Relaxed structures from a DFT study of these cases:
- Mo(CO)6 adsorbed on a full inhibitor layer of iodoethane (bound by EtI → C2H4* + I* + ½ H2; 2.7 per nm²) on bare W(110)
- the reaction Mo(CO)6 → Mo(CO)5* + CO* at a full inhibitor layer of iodoethane (bound by EtI → C2H4* + I* + ½ H2; 2.7 per nm²) on bare W(110)
- Mo(CO)6 adsorbed on a full inhibitor layer of iodoethane (bound by EtI → C2H4* + I* + ½ H2; 2.7 per nm²), less one molecule per cell, on bare W(110)
- the reaction Mo(CO)6 → Mo(CO)5* + CO* at a full inhibitor layer of iodoethane (bound by EtI → C2H4* + I* + ½ H2; 2.7 per nm²), less one molecule per cell, on bare W(110)

They can include metastable forms and reference structures, such as a clean host or a free molecule. Learned potentials proposed many of the starting structures, and made any amorphous part.

A slab (C14H16I4MoO6W84), relaxed in r2SCAN+rVV10 with the first 42 atoms held:
125
Lattice="12.9382 0 0 -5.9863 11.47 0 0 0 27.5" pbc="T T F"
W 3.862 0.273 6
W 11.586 0.819 6
W 6.373 1.365 6
W 1.159 1.912 6
W 8.883 2.458 6
W 3.669 3.004 6
W -1.545 3.55 6
W 6.179 4.096 6
W 0.965 4.643 6
W 8.69 5.189 6
W 3.476 5.735 6
W -1.738 6.281 6
W 5.986 6.827 6
W 0.772 7.374 6
W 8.497 7.92 6
W 3.283 8.466 6
W -1.931 9.012 6
W 5.793 9.558 6
W 0.579 10.104 6
W -4.635 10.651 6
W 3.09 11.197 6
W 0 0 8.235
W 7.724 0.546 8.235
W 2.51 1.092 8.235
W 10.235 1.639 8.235
W 5.021 2.185 8.235
W -0.193 2.731 8.235
W 7.531 3.277 8.235
W 2.317 3.823 8.235
W 10.042 4.37 8.235
W 4.828 4.916 8.235
W -0.386 5.462 8.235
W 7.338 6.008 8.235
W 2.124 6.554 8.235
W -3.09 7.101 8.235
W 4.635 7.647 8.235
W -0.579 8.193 8.235
W 7.145 8.739 8.235
W 1.931 9.285 8.235
W -3.283 9.832 8.235
W 4.441 10.378 8.235
W -0.772 10.924 8.235
W 1.153 1.914 10.443
W 3.854 0.264 10.479
W 11.585 0.809 10.483
W 6.372 1.374 10.508
W 8.877 2.458 10.462
W 3.679 3.001 10.454
W -1.539 3.562 10.455
W 6.173 4.092 10.467
W 0.963 4.634 10.466
W 8.685 5.179 10.471
W 3.482 5.744 10.469
W -1.732 6.279 10.486
W 5.992 6.83 10.467
W 0.759 7.373 10.47
W 8.493 7.921 10.47
W 3.296 8.479 10.466
W -1.921 9.018 10.489
W 5.785 9.535 10.488
W 0.573 10.1 10.478
W -4.63 10.641 10.467
W 3.081 11.2 10.464
W 0.01 0.023 12.61
W 7.71 0.583 12.633
W 2.476 1.058 12.599
W 10.241 1.609 12.617
W 2.305 3.87 12.607
W 10.023 4.324 12.635
W 4.757 4.901 12.63
W 7.4 5.999 12.613
W 2.145 6.584 12.622
W -3.064 7.035 12.62
W 1.934 9.298 12.59
W 5.015 2.249 12.657
W -0.205 2.699 12.721
W -0.366 5.437 12.73
W 4.623 7.622 12.748
W -0.567 8.2 12.665
W 7.162 8.664 12.659
W -3.293 9.821 12.674
W 4.477 10.409 12.746
W -0.813 10.901 12.748
W 7.536 3.286 12.762
C 0.748 3.839 14.423
C 10.411 0.303 14.579
H 1.865 3.822 14.629
C 8.714 3.846 14.605
C 7.489 4.657 14.577
C 4.679 6.288 14.571
C 3.44 7.071 14.586
C 5.644 10.958 14.578
H 12.575 0.077 14.707
H 10.641 1.401 14.67
H 9.653 4.46 14.714
H 4.484 5.172 14.671
H 7.71 5.765 14.673
H 2.506 6.432 14.675
C 0.029 2.637 14.912
H 0.405 4.786 14.868
I 3.969 1.061 14.987
I -1.347 6.907 15.027
I 1.038 10.48 14.967
I -4.456 9.078 15.169
H 9.626 0.044 15.284
H 0.668 1.866 15.331
H 8.769 3.015 15.305
H 6.682 4.396 15.258
H 5.476 6.563 15.259
H 3.347 7.901 15.284
H 5.698 10.109 15.255
H -0.841 2.855 15.529
O 3.019 4.342 16.779
O 0.448 0.341 17.5
C 2.363 3.833 17.565
O -1.36 4.448 17.871
C 0.751 1.31 18.02
C -0.435 3.937 18.304
Mo 1.234 3.014 19.07
C 2.923 2.073 19.761
O 3.869 1.55 20.127
C 1.662 4.666 20.208
C 0.151 2.278 20.652
O 1.898 5.576 20.856
O -0.439 1.879 21.544

A slab (C14H16I4MoO6W84), relaxed in r2SCAN+rVV10 with the first 42 atoms held:
125
Lattice="12.9382 0 0 -5.9863 11.47 0 0 0 27.5" pbc="T T F"
W 3.862 0.273 6
W 11.586 0.819 6
W 6.373 1.365 6
W 1.159 1.912 6
W 8.883 2.458 6
W 3.669 3.004 6
W -1.545 3.55 6
W 6.179 4.096 6
W 0.965 4.643 6
W 8.69 5.189 6
W 3.476 5.735 6
W -1.738 6.281 6
W 5.986 6.827 6
W 0.772 7.374 6
W 8.497 7.92 6
W 3.283 8.466 6
W -1.931 9.012 6
W 5.793 9.558 6
W 0.579 10.104 6
W -4.635 10.651 6
W 3.09 11.197 6
W 0 0 8.235
W 7.724 0.546 8.235
W 2.51 1.092 8.235
W 10.235 1.639 8.235
W 5.021 2.185 8.235
W -0.193 2.731 8.235
W 7.531 3.277 8.235
W 2.317 3.823 8.235
W 10.042 4.37 8.235
W 4.828 4.916 8.235
W -0.386 5.462 8.235
W 7.338 6.008 8.235
W 2.124 6.554 8.235
W -3.09 7.101 8.235
W 4.635 7.647 8.235
W -0.579 8.193 8.235
W 7.145 8.739 8.235
W 1.931 9.285 8.235
W -3.283 9.832 8.235
W 4.441 10.378 8.235
W -0.772 10.924 8.235
W 1.152 1.914 10.443
W 3.853 0.263 10.477
W 11.585 0.808 10.483
W 6.371 1.373 10.51
W 8.876 2.458 10.461
W 3.678 3 10.455
W -1.538 3.562 10.454
W 6.173 4.091 10.468
W 0.963 4.633 10.468
W 8.686 5.181 10.47
W 3.482 5.743 10.469
W -1.731 6.281 10.483
W 5.993 6.831 10.468
W 0.759 7.372 10.471
W 8.492 7.923 10.468
W 3.297 8.478 10.464
W -1.92 9.018 10.491
W 5.785 9.534 10.489
W 0.573 10.099 10.476
W -4.631 10.64 10.468
W 3.079 11.201 10.463
W 0.004 0.023 12.613
W 7.706 0.581 12.637
W 2.472 1.058 12.594
W 10.236 1.611 12.613
W 2.305 3.87 12.61
W 10.024 4.327 12.628
W 4.758 4.898 12.63
W 7.403 6.002 12.612
W 2.149 6.581 12.624
W -3.062 7.038 12.616
W 1.936 9.296 12.582
W 5.015 2.249 12.661
W -0.208 2.697 12.723
W -0.362 5.437 12.735
W 4.624 7.622 12.746
W -0.567 8.2 12.67
W 7.165 8.669 12.665
W -3.297 9.818 12.679
W 4.474 10.409 12.746
W -0.816 10.906 12.744
W 7.536 3.288 12.763
C 0.739 3.842 14.417
C 10.387 0.314 14.575
H 1.853 3.814 14.636
C 8.725 3.851 14.598
C 7.502 4.662 14.575
C 4.691 6.291 14.57
C 3.449 7.071 14.587
C 5.62 10.969 14.584
H 12.547 0.091 14.714
H 10.622 1.411 14.666
H 9.665 4.466 14.697
H 4.501 5.172 14.664
H 7.725 5.771 14.667
H 2.517 6.429 14.677
C 0 2.655 14.918
H 0.406 4.796 14.856
I 3.964 1.039 14.972
I -1.38 6.903 15.027
I 1.016 10.433 14.957
I -4.474 9.121 15.19
H 9.597 0.062 15.277
H 8.786 3.021 15.296
H 6.695 4.406 15.26
H 5.49 6.566 15.257
H 3.356 7.9 15.285
H 5.67 10.119 15.261
H 0.62 1.891 15.379
H -0.874 2.905 15.518
O 2.96 4.475 16.739
O 7.111 2.047 16.839
C 6.313 2.479 17.534
C 3.704 4.002 17.467
O 3.364 0.452 18.757
C 3.932 1.44 18.814
Mo 4.961 3.221 18.889
C 5.986 5.001 18.9
O 6.555 5.99 18.879
C 3.666 3.922 20.322
C 6.155 2.493 20.394
O 2.953 4.307 21.125
O 6.805 2.09 21.24

A slab (C14H16I4MoO6W84), relaxed in r2SCAN+rVV10 with the first 42 atoms held:
125
Lattice="12.9382 0 0 -5.9863 11.47 0 0 0 27.5" pbc="T T F"
W 3.862 0.273 6
W 11.586 0.819 6
W 6.373 1.365 6
W 1.159 1.912 6
W 8.883 2.458 6
W 3.669 3.004 6
W -1.545 3.55 6
W 6.179 4.096 6
W 0.965 4.643 6
W 8.69 5.189 6
W 3.476 5.735 6
W -1.738 6.281 6
W 5.986 6.827 6
W 0.772 7.374 6
W 8.497 7.92 6
W 3.283 8.466 6
W -1.931 9.012 6
W 5.793 9.558 6
W 0.579 10.104 6
W -4.635 10.651 6
W 3.09 11.197 6
W 0 0 8.235
W 7.724 0.546 8.235
W 2.51 1.092 8.235
W 10.235 1.639 8.235
W 5.021 2.185 8.235
W -0.193 2.731 8.235
W 7.531 3.277 8.235
W 2.317 3.823 8.235
W 10.042 4.37 8.235
W 4.828 4.916 8.235
W -0.386 5.462 8.235
W 7.338 6.008 8.235
W 2.124 6.554 8.235
W -3.09 7.101 8.235
W 4.635 7.647 8.235
W -0.579 8.193 8.235
W 7.145 8.739 8.235
W 1.931 9.285 8.235
W -3.283 9.832 8.235
W 4.441 10.378 8.235
W -0.772 10.924 8.235
W 3.853 0.259 10.479
W 11.584 0.815 10.477
W 6.379 1.37 10.488
W 1.161 1.93 10.457
W 8.886 2.456 10.454
W 3.677 3 10.46
W -1.541 3.565 10.457
W 6.173 4.091 10.47
W 0.947 4.642 10.459
W 8.688 5.185 10.483
W 3.47 5.737 10.486
W -1.737 6.286 10.488
W 5.99 6.825 10.458
W 0.76 7.373 10.466
W 8.502 7.924 10.475
W 3.291 8.479 10.46
W -1.935 9.02 10.51
W 5.776 9.541 10.461
W 0.58 10.096 10.469
W -4.623 10.645 10.468
W 3.081 11.2 10.464
W 0.003 0.013 12.603
W 7.7 0.599 12.618
W 2.476 1.076 12.617
W 10.243 1.603 12.618
W 5.047 2.196 12.637
W 10.026 4.343 12.637
W 4.799 4.933 12.645
W 7.37 5.968 12.615
W 2.15 6.574 12.616
W 7.132 8.704 12.577
W 1.928 9.301 12.593
W -0.217 2.696 12.72
W 7.559 3.297 12.745
W 2.319 3.831 12.734
W -0.345 5.422 12.715
W -3.066 7.049 12.69
W 4.618 7.624 12.735
W -0.537 8.178 12.651
W -3.299 9.819 12.731
W 4.486 10.409 12.736
W -0.787 10.894 12.728
C 3.852 3.393 14.05
C 0.603 3.849 14.446
C 10.439 0.258 14.585
C 8.752 3.809 14.607
C 7.467 4.525 14.618
C 4.692 6.479 14.643
C 3.393 7.158 14.581
C 5.681 10.925 14.57
H 12.607 0.057 14.696
H 10.651 1.353 14.687
H 1.7 3.842 14.719
H 9.635 4.5 14.724
H 2.512 6.452 14.679
H 0.229 4.802 14.849
H 4.643 5.391 14.834
H 7.563 5.621 14.785
C -0.122 2.653 14.926
I 8.376 8.386 15.025
I 1.067 10.582 14.95
I -2.545 11.453 14.986
I -1.164 7.001 15.084
O 4.25 3.131 15.216
H 3.222 8.01 15.233
H 5.748 10.071 15.24
H 8.866 2.958 15.273
H 6.67 4.14 15.253
H 5.466 6.904 15.28
H 3.676 11.449 15.29
H 0.497 1.903 15.406
H -1.019 2.884 15.497
C 2.511 4.893 17.145
O 1.72 5.726 17.1
Mo 3.898 3.425 17.401
C 5.362 4.848 17.536
C 2.37 2.079 17.59
O 6.145 5.663 17.736
O 1.507 1.366 17.844
C 5.279 1.945 17.76
O 6.045 1.13 18.004
C 3.68 3.678 19.336
O 3.534 3.828 20.469

A slab (C14H16I4MoO6W84), relaxed in r2SCAN+rVV10 with the first 42 atoms held:
125
Lattice="12.9382 0 0 -5.9863 11.47 0 0 0 27.5" pbc="T T F"
W 3.862 0.273 6
W 11.586 0.819 6
W 6.373 1.365 6
W 1.159 1.912 6
W 8.883 2.458 6
W 3.669 3.004 6
W -1.545 3.55 6
W 6.179 4.096 6
W 0.965 4.643 6
W 8.69 5.189 6
W 3.476 5.735 6
W -1.738 6.281 6
W 5.986 6.827 6
W 0.772 7.374 6
W 8.497 7.92 6
W 3.283 8.466 6
W -1.931 9.012 6
W 5.793 9.558 6
W 0.579 10.104 6
W -4.635 10.651 6
W 3.09 11.197 6
W 0 0 8.235
W 7.724 0.546 8.235
W 2.51 1.092 8.235
W 10.235 1.639 8.235
W 5.021 2.185 8.235
W -0.193 2.731 8.235
W 7.531 3.277 8.235
W 2.317 3.823 8.235
W 10.042 4.37 8.235
W 4.828 4.916 8.235
W -0.386 5.462 8.235
W 7.338 6.008 8.235
W 2.124 6.554 8.235
W -3.09 7.101 8.235
W 4.635 7.647 8.235
W -0.579 8.193 8.235
W 7.145 8.739 8.235
W 1.931 9.285 8.235
W -3.283 9.832 8.235
W 4.441 10.378 8.235
W -0.772 10.924 8.235
W 1.158 1.915 10.449
W 3.661 3.01 10.434
W 3.858 0.271 10.49
W 11.585 0.816 10.482
W 6.391 1.362 10.469
W 8.885 2.46 10.462
W -1.54 3.561 10.457
W 6.174 4.091 10.475
W 0.961 4.632 10.476
W 8.686 5.181 10.485
W 3.479 5.746 10.475
W -1.729 6.278 10.486
W 5.991 6.823 10.461
W 0.759 7.375 10.468
W 8.503 7.919 10.472
W 3.289 8.481 10.467
W -1.934 9.021 10.509
W 5.777 9.54 10.461
W 0.576 10.099 10.475
W -4.623 10.645 10.469
W 3.084 11.2 10.464
W 0.002 0.014 12.605
W 7.697 0.585 12.611
W 2.495 1.084 12.628
W 10.244 1.602 12.624
W 2.302 3.845 12.625
W 10.034 4.339 12.644
W 4.755 4.935 12.646
W 7.374 5.973 12.62
W 2.142 6.578 12.615
W 7.128 8.709 12.58
W 1.925 9.304 12.604
W 5.002 2.242 12.662
W -0.208 2.695 12.726
W -0.375 5.438 12.73
W -3.059 7.046 12.675
W 4.617 7.622 12.737
W -0.543 8.196 12.656
W -3.307 9.8 12.729
W 4.49 10.414 12.748
W -0.795 10.916 12.746
W 7.563 3.292 12.766
C 0.765 3.804 14.444
C 4.869 2.779 14.536
C 10.447 0.273 14.594
C 8.768 3.815 14.607
C 7.507 4.572 14.616
C 4.643 6.38 14.603
C 3.395 7.15 14.57
C 5.681 10.927 14.581
H 12.614 0.047 14.702
H 10.676 1.369 14.687
H 1.886 3.75 14.653
H 9.677 4.478 14.719
H 4.463 5.278 14.721
H 2.471 6.495 14.66
H 7.655 5.664 14.762
C 0.01 2.631 14.931
H 0.445 4.756 14.883
I 8.37 8.3 15.01
I 1.055 10.619 14.971
I -2.656 11.352 15.032
I -1.104 6.956 15.089
H 9.668 0.007 15.301
H 8.864 2.971 15.285
H 6.724 4.242 15.294
H 5.432 6.684 15.288
H 3.273 7.985 15.255
H 5.739 10.073 15.252
H 0.611 1.845 15.377
H -0.858 2.889 15.533
O 4.776 3.006 15.7
O 1.948 5.689 17.042
C 2.79 4.931 17.238
Mo 4.218 3.592 17.786
C 5.616 5.087 17.786
O 6.362 5.956 17.836
C 2.737 2.183 17.902
O 1.872 1.445 18.043
C 5.599 2.239 18.494
O 6.344 1.496 18.941
C 3.792 4.07 19.638
O 3.545 4.353 20.726

A slab (C12H12I3MoO6W84), relaxed in r2SCAN+rVV10 with the first 42 atoms held:
118
Lattice="12.9382 0 0 -5.9863 11.47 0 0 0 27.5" pbc="T T F"
W 3.862 0.273 6
W 11.586 0.819 6
W 6.373 1.365 6
W 1.159 1.912 6
W 8.883 2.458 6
W 3.669 3.004 6
W -1.545 3.55 6
W 6.179 4.096 6
W 0.965 4.643 6
W 8.69 5.189 6
W 3.476 5.735 6
W -1.738 6.281 6
W 5.986 6.827 6
W 0.772 7.374 6
W 8.497 7.92 6
W 3.283 8.466 6
W -1.931 9.012 6
W 5.793 9.558 6
W 0.579 10.104 6
W -4.635 10.651 6
W 3.09 11.197 6
W 0 0 8.235
W 7.724 0.546 8.235
W 2.51 1.092 8.235
W 10.235 1.639 8.235
W 5.021 2.185 8.235
W -0.193 2.731 8.235
W 7.531 3.277 8.235
W 2.317 3.823 8.235
W 10.042 4.37 8.235
W 4.828 4.916 8.235
W -0.386 5.462 8.235
W 7.338 6.008 8.235
W 2.124 6.554 8.235
W -3.09 7.101 8.235
W 4.635 7.647 8.235
W -0.579 8.193 8.235
W 7.145 8.739 8.235
W 1.931 9.285 8.235
W -3.283 9.832 8.235
W 4.441 10.378 8.235
W -0.772 10.924 8.235
W 3.849 0.276 10.467
W 11.583 0.808 10.482
W 6.383 1.377 10.485
W 1.159 1.912 10.472
W 8.883 2.459 10.464
W 3.671 3.005 10.471
W -1.544 3.541 10.462
W 6.177 4.089 10.466
W 0.96 4.644 10.469
W 8.695 5.18 10.483
W 3.472 5.745 10.481
W -1.733 6.272 10.464
W 5.986 6.83 10.458
W 0.768 7.381 10.466
W 8.495 7.914 10.473
W 3.288 8.48 10.483
W -1.932 9.009 10.478
W 5.785 9.535 10.484
W 0.578 10.106 10.469
W -4.624 10.648 10.468
W 3.082 11.195 10.465
W 0.014 0.025 12.617
W 7.704 0.58 12.629
W 10.234 1.594 12.619
W 5.011 2.224 12.636
W 2.333 3.855 12.644
W 4.795 4.939 12.615
W -0.391 5.477 12.617
W 7.367 5.984 12.609
W -0.584 8.161 12.623
W 7.153 8.664 12.62
W 1.919 9.306 12.615
W -0.794 10.884 12.63
W 2.478 1.048 12.669
W -0.213 2.732 12.665
W 10.03 4.38 12.661
W 2.121 6.537 12.671
W -3.084 7.077 12.663
W -3.238 9.873 12.669
W 7.541 3.297 12.757
W 4.614 7.613 12.759
W 4.482 10.401 12.753
C 10.45 0.239 14.595
C 8.747 3.861 14.6
C 7.48 4.609 14.596
C 4.673 6.312 14.602
C 3.409 7.062 14.605
C 5.723 10.952 14.574
H 12.642 0.124 14.665
H 10.596 1.356 14.68
H 9.649 4.545 14.711
H 4.518 5.204 14.708
H 7.633 5.717 14.704
H 2.504 6.383 14.718
O -0.213 2.795 14.874
I 3.296 2.382 14.99
I -4.07 8.546 14.989
I 0.861 10.618 14.97
H 8.846 3.028 15.293
H 6.689 4.298 15.276
H 5.465 6.62 15.283
H 3.297 7.897 15.292
H 5.834 10.117 15.263
H 3.695 11.409 15.302
C -0.329 2.827 16.025
O -2.201 5.638 17.604
O 9.579 1.341 17.766
C -1.618 4.672 17.775
C 10.574 1.894 17.861
Mo -0.585 2.908 18.027
O 0.966 0.117 18.227
C 0.419 1.117 18.179
C 1.184 3.954 18.195
O 2.162 4.536 18.272
C -0.841 3 20.075
O -0.988 3.051 21.206

A slab (C12H12I3MoO6W84), relaxed in r2SCAN+rVV10 with the first 42 atoms held:
118
Lattice="12.9382 0 0 -5.9863 11.47 0 0 0 27.5" pbc="T T F"
W 3.862 0.273 6
W 11.586 0.819 6
W 6.373 1.365 6
W 1.159 1.912 6
W 8.883 2.458 6
W 3.669 3.004 6
W -1.545 3.55 6
W 6.179 4.096 6
W 0.965 4.643 6
W 8.69 5.189 6
W 3.476 5.735 6
W -1.738 6.281 6
W 5.986 6.827 6
W 0.772 7.374 6
W 8.497 7.92 6
W 3.283 8.466 6
W -1.931 9.012 6
W 5.793 9.558 6
W 0.579 10.104 6
W -4.635 10.651 6
W 3.09 11.197 6
W 0 0 8.235
W 7.724 0.546 8.235
W 2.51 1.092 8.235
W 10.235 1.639 8.235
W 5.021 2.185 8.235
W -0.193 2.731 8.235
W 7.531 3.277 8.235
W 2.317 3.823 8.235
W 10.042 4.37 8.235
W 4.828 4.916 8.235
W -0.386 5.462 8.235
W 7.338 6.008 8.235
W 2.124 6.554 8.235
W -3.09 7.101 8.235
W 4.635 7.647 8.235
W -0.579 8.193 8.235
W 7.145 8.739 8.235
W 1.931 9.285 8.235
W -3.283 9.832 8.235
W 4.441 10.378 8.235
W -0.772 10.924 8.235
W 0.976 4.626 10.447
W -1.96 8.994 10.445
W 3.088 11.196 10.438
W 3.86 0.271 10.473
W 11.598 0.825 10.496
W 6.385 1.376 10.473
W 1.162 1.897 10.453
W 8.887 2.477 10.466
W 3.671 2.989 10.457
W -1.53 3.565 10.488
W 6.178 4.082 10.466
W 8.69 5.189 10.492
W 3.507 5.744 10.465
W -1.731 6.274 10.477
W 5.99 6.84 10.457
W 0.772 7.368 10.481
W 8.481 7.926 10.464
W 3.266 8.472 10.496
W 5.771 9.542 10.488
W 0.562 10.083 10.483
W -4.649 10.643 10.476
W 7.696 0.522 12.599
W 2.472 1.086 12.639
W 10.193 1.607 12.564
W 2.307 3.775 12.578
W 4.869 4.913 12.566
W -0.278 5.514 12.627
W 7.329 5.954 12.636
W 1.94 9.318 12.631
W -0.837 10.915 12.601
W 12.907 0.004 12.689
W 5.026 2.161 12.709
W 7.594 3.318 12.748
W 2.241 6.48 12.72
W -3.176 7.132 12.737
W -0.708 8.233 12.717
W 7.118 8.704 12.651
W -3.286 9.851 12.657
W 4.442 10.391 12.728
W -0.198 2.758 12.775
W 10.101 4.386 12.825
W 4.622 7.638 12.819
C 0.555 6.959 14.041
C -1.166 4.157 14.149
C 8.546 7.876 14.12
O 0.816 8.353 14.143
C 10.225 0.32 14.539
H 10.424 1.425 14.648
C 7.386 4.539 14.644
C 5.49 11.021 14.605
H 12.342 0.245 14.746
O -0.56 3.102 14.733
C 8.58 3.687 14.677
H 7.61 5.612 14.825
C 3.388 7.206 14.771
I 3.824 3.612 14.921
H 9.522 4.223 14.909
O 7.701 8.314 14.911
I 6.153 0.561 14.972
Mo -1.351 6.264 14.972
C 4.824 7.45 14.976
H 3.049 6.222 15.107
I -3.812 11.247 15.076
H 9.408 0.041 15.198
H 2.754 7.992 15.164
H 8.55 2.782 15.282
H 6.54 4.244 15.256
H 5.422 6.609 15.312
H 5.586 10.202 15.312
H 5.077 8.35 15.524
C -1.385 8.079 15.833
C -0.105 5.52 16.34
C -2.894 6.035 16.264
O -1.397 9.079 16.402
O 0.682 5.064 17.04
O 9.209 6.012 17.054

A slab (C12H12I3MoO6W84), relaxed in r2SCAN+rVV10 with the first 42 atoms held:
118
Lattice="12.9382 0 0 -5.9863 11.47 0 0 0 27.5" pbc="T T F"
W 3.862 0.273 6
W 11.586 0.819 6
W 6.373 1.365 6
W 1.159 1.912 6
W 8.883 2.458 6
W 3.669 3.004 6
W -1.545 3.55 6
W 6.179 4.096 6
W 0.965 4.643 6
W 8.69 5.189 6
W 3.476 5.735 6
W -1.738 6.281 6
W 5.986 6.827 6
W 0.772 7.374 6
W 8.497 7.92 6
W 3.283 8.466 6
W -1.931 9.012 6
W 5.793 9.558 6
W 0.579 10.104 6
W -4.635 10.651 6
W 3.09 11.197 6
W 0 0 8.235
W 7.724 0.546 8.235
W 2.51 1.092 8.235
W 10.235 1.639 8.235
W 5.021 2.185 8.235
W -0.193 2.731 8.235
W 7.531 3.277 8.235
W 2.317 3.823 8.235
W 10.042 4.37 8.235
W 4.828 4.916 8.235
W -0.386 5.462 8.235
W 7.338 6.008 8.235
W 2.124 6.554 8.235
W -3.09 7.101 8.235
W 4.635 7.647 8.235
W -0.579 8.193 8.235
W 7.145 8.739 8.235
W 1.931 9.285 8.235
W -3.283 9.832 8.235
W 4.441 10.378 8.235
W -0.772 10.924 8.235
W 3.849 0.275 10.469
W 11.58 0.8 10.475
W 6.383 1.379 10.482
W 1.156 1.915 10.474
W 8.886 2.46 10.466
W 3.671 3.006 10.472
W -1.541 3.54 10.465
W 6.175 4.089 10.465
W 0.964 4.654 10.461
W 8.695 5.178 10.484
W 3.472 5.745 10.485
W -1.734 6.27 10.463
W 5.986 6.829 10.458
W 0.767 7.383 10.468
W 8.495 7.914 10.472
W 3.286 8.481 10.483
W -1.931 9.009 10.48
W 5.786 9.535 10.485
W 0.577 10.106 10.472
W -4.623 10.648 10.47
W 3.083 11.197 10.466
W 0.012 0.037 12.623
W 7.708 0.589 12.62
W 10.25 1.596 12.631
W 5.009 2.226 12.632
W -0.209 2.728 12.618
W 4.792 4.943 12.616
W -0.385 5.455 12.616
W 7.366 5.983 12.609
W -0.583 8.156 12.624
W 7.153 8.663 12.617
W 1.918 9.31 12.622
W -0.794 10.884 12.633
W 2.473 1.048 12.675
W 2.313 3.849 12.655
W 10.039 4.376 12.676
W 2.12 6.541 12.666
W -3.092 7.072 12.652
W -3.235 9.871 12.672
W 4.479 10.401 12.747
W 7.54 3.299 12.755
W 4.613 7.615 12.759
C 10.461 0.233 14.593
C 8.74 3.861 14.6
C 7.474 4.61 14.596
C 4.66 6.318 14.605
C 3.398 7.071 14.599
C 5.729 10.939 14.564
H 12.638 0.127 14.663
H 10.642 1.346 14.683
H 9.641 4.544 14.719
H 4.5 5.212 14.714
H 7.628 5.716 14.71
H 2.492 6.39 14.705
I 3.308 2.388 14.978
I -4.073 8.537 14.992
I 0.888 10.682 14.966
H 8.839 3.028 15.293
H 6.682 4.297 15.275
H 5.448 6.624 15.291
H 3.282 7.904 15.29
H 5.843 10.104 15.251
H 3.705 11.41 15.304
O -0.322 2.692 15.655
O -0.574 7.669 15.696
C -0.314 3.635 16.305
C -0.462 6.731 16.34
O 2.885 5.314 17.446
C 1.747 5.262 17.524
C -2.358 5.111 17.716
O 9.439 5.087 17.722
Mo -0.303 5.17 17.666
C -0.173 3.728 19.121
C -0.28 6.563 19.174
O -0.103 2.938 19.941
O -0.263 7.32 20.028
